Relaxed structures: Pm-3m SrZrO3(110) on R-3 BaSnF6(01-12)

3 cells of SrZrO3(110) on 2 of BaSnF6(01-12), with [1-11] along [2-1-10]; the film is strained by +2.1% and −3.8% in the plane and +0.5% along its normal. The learned potential PET-MAD placed the film on the substrate, for up to three pairs of terminations. DFT then relaxed up to 6 Å on each side of the interface, with the rest of the substrate held and the rest of the film rigid, and the same atoms of each slab alone.

The interface (12 Ba, 72 F, 63 O, 12 Sn, 21 Sr and 21 Zr atoms), relaxed in r2SCAN+rVV10:
201
Lattice="0 7.32 0 -9.7594 0 0 0 0 53.76" pbc="T T F"
F -6.445 6.936 6.974
F -1.565 6.936 6.974
F -9.527 1.645 7.967
F -4.647 1.645 7.967
F -9.081 5.898 8.238
F -4.201 5.898 8.238
Sn -5.532 7.311 8.619
Sn -0.653 7.311 8.619
Ba -7.923 3.636 8.918
Ba -3.043 3.636 8.918
F -7.045 1.141 9.287
F -2.166 1.141 9.287
F -6.557 5.864 9.602
F -1.677 5.864 9.602
F -5.565 3.308 10.173
F -0.685 3.308 10.173
F -9.675 0.346 10.446
F -4.796 0.346 10.446
F -8.815 5.145 11.14
F -3.935 5.145 11.14
F -8.221 2.564 11.471
F -3.341 2.564 11.471
Ba -7.311 7.314 11.89
Ba -2.431 7.314 11.89
Sn -4.896 3.664 12.01
Sn -0.016 3.664 12.01
F -6.475 4.735 12.492
F -1.595 4.735 12.492
F -5.834 2.158 12.861
F -0.954 2.158 12.861
F -4.951 6.905 13.344
F -0.071 6.905 13.344
F -9.083 4.075 13.802
F -4.203 4.075 13.802
F -8.2 1.502 14.285
F -3.32 1.502 14.285
F -7.577 6.233 14.645
F -2.698 6.233 14.645
Sn -9.151 0 15.158
Sn -4.272 0 15.158
Ba -6.712 3.66 15.158
Ba -1.832 3.66 15.158
F -5.846 1.087 15.671
F -0.966 1.087 15.671
F -5.223 5.818 16.03
F -0.343 5.818 16.03
F -9.22 3.245 16.513
F -4.34 3.245 16.513
F -8.472 0.415 16.971
F -3.593 0.415 16.971
F -7.589 5.162 17.454
F -2.71 5.162 17.454
F -6.967 2.573 17.814
F -2.087 2.573 17.814
Ba -6.101 0 18.327
Ba -1.221 0 18.327
Sn -8.541 3.66 18.327
Sn -3.661 3.66 18.327
F -5.235 4.747 18.84
F -0.355 4.747 18.84
F -9.492 2.158 19.199
F -4.612 2.158 19.199
F -8.609 6.905 19.682
F -3.729 6.905 19.682
F -7.862 4.075 20.14
F -2.982 4.075 20.14
F -2.091 1.466 20.636
F -6.985 1.49 20.714
F -6.342 6.203 20.905
F -1.531 6.215 21.044
Ba -0.594 3.666 21.462
Sn -7.916 7.246 21.502
Sn -3.096 7.318 21.509
Ba -5.461 3.687 21.552
F -9.383 1.138 22.042
F -4.603 1.177 21.992
F -8.929 5.757 22.279
F -4.069 5.861 22.43
F -2.716 3.491 22.871
F -7.104 0.142 23.268
F -2.397 0.473 23.285
F -6.937 4.258 23.68
F -9.427 3.169 23.947
F -4.703 3.001 24.215
F -1.748 5.333 24.391
Ba -0.159 0.411 24.744
Ba -4.931 0.512 24.837
Sn -3.035 3.92 24.799
F -7.341 1.867 25.118
F -2.165 2.206 25.257
Sn -8.017 3.737 25.257
F -4.389 5.258 25.345
F -8.815 5.543 25.309
F -9.428 2.679 26.514
F -2.448 4.28 26.718
F -6.265 6.972 26.826
O -4.405 2.156 27.01
O -7.223 4.14 26.985
O -0.765 7.215 27.174
Sr -4.976 4.619 27.944
O -3.589 6.789 27.897
Sr -1.985 2.032 27.978
Zr -5.141 0.853 28.331
Zr -1.774 5.873 28.27
Sr -8.29 6.778 28.291
Zr -8.39 3.179 28.484
O -0.086 4.681 28.537
O -7.003 1.658 28.693
O -9.648 1.867 29.394
O -2.809 4.236 29.417
O -5.855 6.473 29.505
O -4.327 1.72 29.934
O -7.604 4.14 29.99
O -1.449 6.805 29.987
O -8.422 6.831 30.969
Zr -3.443 3.274 31.12
Zr -0.275 0.841 31.152
Sr -0.237 4.643 31.244
Zr -6.688 5.665 31.164
Sr -6.619 2.168 31.347
O -1.877 2.027 31.449
O -5.141 4.352 31.382
Sr -3.492 7.056 31.367
O -9.178 2.022 32.642
O -4.298 2.022 32.642
O -7.551 4.462 32.642
O -2.672 4.462 32.642
O -5.925 6.902 32.642
O -1.045 6.902 32.642
Zr -5.112 0.802 34.113
O -6.738 2.022 34.113
Sr -1.859 2.022 34.113
Zr -8.365 3.242 34.113
Sr -5.112 4.462 34.113
O -0.232 4.462 34.113
Zr -1.859 5.682 34.113
Sr -8.365 6.902 34.113
O -3.485 6.902 34.113
O -9.178 2.022 35.584
O -4.298 2.022 35.584
O -7.551 4.462 35.584
O -2.672 4.462 35.584
O -5.925 6.902 35.584
O -1.045 6.902 35.584
Zr -0.232 0.802 37.056
Sr -6.738 2.022 37.056
O -1.859 2.022 37.056
Zr -3.485 3.242 37.056
O -5.112 4.462 37.056
Sr -0.232 4.462 37.056
Zr -6.738 5.682 37.056
O -8.365 6.902 37.056
Sr -3.485 6.902 37.056
O -9.178 2.022 38.527
O -4.298 2.022 38.527
O -7.551 4.462 38.527
O -2.672 4.462 38.527
O -5.925 6.902 38.527
O -1.045 6.902 38.527
Zr -5.112 0.802 39.998
O -6.738 2.022 39.998
Sr -1.859 2.022 39.998
Zr -8.365 3.242 39.998
Sr -5.112 4.462 39.998
O -0.232 4.462 39.998
Zr -1.859 5.682 39.998
Sr -8.365 6.902 39.998
O -3.485 6.902 39.998
O -9.178 2.022 41.469
O -4.298 2.022 41.469
O -7.551 4.462 41.469
O -2.672 4.462 41.469
O -5.925 6.902 41.469
O -1.045 6.902 41.469
Sr -6.707 2.203 42.796
Sr -0.2 4.643 42.796
Sr -3.454 7.083 42.796
Zr -0.202 0.836 42.992
O -1.923 1.919 42.97
Zr -3.456 3.276 42.992
O -5.176 4.359 42.97
Zr -6.709 5.716 42.992
O -8.429 6.798 42.97
O -4.522 1.748 44.114
O -7.775 4.188 44.114
O -1.269 6.628 44.114
O -9.257 1.799 44.629
O -2.75 4.239 44.629
O -6.003 6.679 44.629
Zr -4.979 1.003 45.881
Sr -1.735 2.133 45.885
Zr -8.232 3.443 45.881
Sr -4.988 4.573 45.885
Zr -1.726 5.883 45.881
Sr -8.241 7.013 45.885
O -6.88 1.8 46.154
O -0.374 4.24 46.154
O -3.627 6.681 46.154
O -3.993 2.395 46.766
O -7.246 4.834 46.766
O -0.74 7.274 46.766

The strained slab of Pm-3m SrZrO3(110) alone (63 O, 21 Sr and 21 Zr atoms), relaxed in r2SCAN+rVV10:
105
Lattice="0 7.32 0 -9.7594 0 0 0 0 33.6" pbc="T T F"
O -4.005 2.34 7.096
O -7.258 4.78 7.096
O -0.752 7.22 7.096
O -6.893 1.75 7.705
O -0.387 4.19 7.705
O -3.64 6.63 7.705
Zr -4.993 0.949 7.976
Sr -1.744 2.084 7.963
Zr -8.246 3.389 7.976
Sr -4.997 4.524 7.963
Zr -1.74 5.829 7.976
Sr -8.25 6.964 7.963
O -9.266 1.758 9.233
O -2.76 4.198 9.233
O -6.013 6.638 9.233
O -4.533 1.702 9.741
O -7.786 4.142 9.741
O -1.28 6.582 9.741
Zr -0.217 0.781 10.866
O -1.938 1.864 10.882
Zr -3.47 3.221 10.866
O -5.191 4.304 10.882
Zr -6.723 5.661 10.866
O -8.444 6.744 10.882
Sr -6.719 2.139 11.052
Sr -0.213 4.579 11.052
Sr -3.466 7.019 11.052
O -9.194 1.967 12.386
O -4.314 1.967 12.386
O -7.567 4.407 12.386
O -2.687 4.407 12.386
O -5.941 6.847 12.386
O -1.061 6.847 12.386
Zr -5.127 0.748 13.858
O -6.754 1.967 13.858
Sr -1.874 1.967 13.858
Zr -8.38 3.187 13.858
Sr -5.127 4.407 13.858
O -0.247 4.407 13.858
Zr -1.874 5.627 13.858
Sr -8.38 6.847 13.858
O -3.501 6.847 13.858
O -9.194 1.967 15.329
O -4.314 1.967 15.329
O -7.567 4.407 15.329
O -2.687 4.407 15.329
O -5.941 6.847 15.329
O -1.061 6.847 15.329
Zr -0.247 0.748 16.8
Sr -6.754 1.967 16.8
O -1.874 1.967 16.8
Zr -3.501 3.187 16.8
O -5.127 4.407 16.8
Sr -0.247 4.407 16.8
Zr -6.754 5.627 16.8
O -8.38 6.847 16.8
Sr -3.501 6.847 16.8
O -9.194 1.967 18.271
O -4.314 1.967 18.271
O -7.567 4.407 18.271
O -2.687 4.407 18.271
O -5.941 6.847 18.271
O -1.061 6.847 18.271
Zr -5.127 0.748 19.742
O -6.754 1.967 19.742
Sr -1.874 1.967 19.742
Zr -8.38 3.187 19.742
Sr -5.127 4.407 19.742
O -0.247 4.407 19.742
Zr -1.874 5.627 19.742
Sr -8.38 6.847 19.742
O -3.501 6.847 19.742
O -9.194 1.967 21.213
O -4.314 1.967 21.213
O -7.567 4.407 21.213
O -2.687 4.407 21.213
O -5.941 6.847 21.213
O -1.061 6.847 21.213
Sr -6.722 2.149 22.541
Sr -0.216 4.589 22.541
Sr -3.469 7.029 22.541
Zr -0.218 0.782 22.736
O -1.938 1.864 22.714
Zr -3.471 3.222 22.736
O -5.191 4.304 22.714
Zr -6.724 5.662 22.736
O -8.444 6.744 22.714
O -4.537 1.694 23.858
O -7.79 4.134 23.858
O -1.284 6.574 23.858
O -9.272 1.744 24.373
O -2.766 4.184 24.373
O -6.019 6.624 24.373
Zr -4.995 0.949 25.625
Sr -1.75 2.079 25.629
Zr -8.248 3.389 25.625
Sr -5.003 4.519 25.629
Zr -1.742 5.829 25.625
Sr -8.257 6.959 25.629
O -6.896 1.746 25.899
O -0.39 4.186 25.899
O -3.643 6.626 25.899
O -4.009 2.34 26.51
O -7.262 4.78 26.51
O -0.756 7.22 26.51
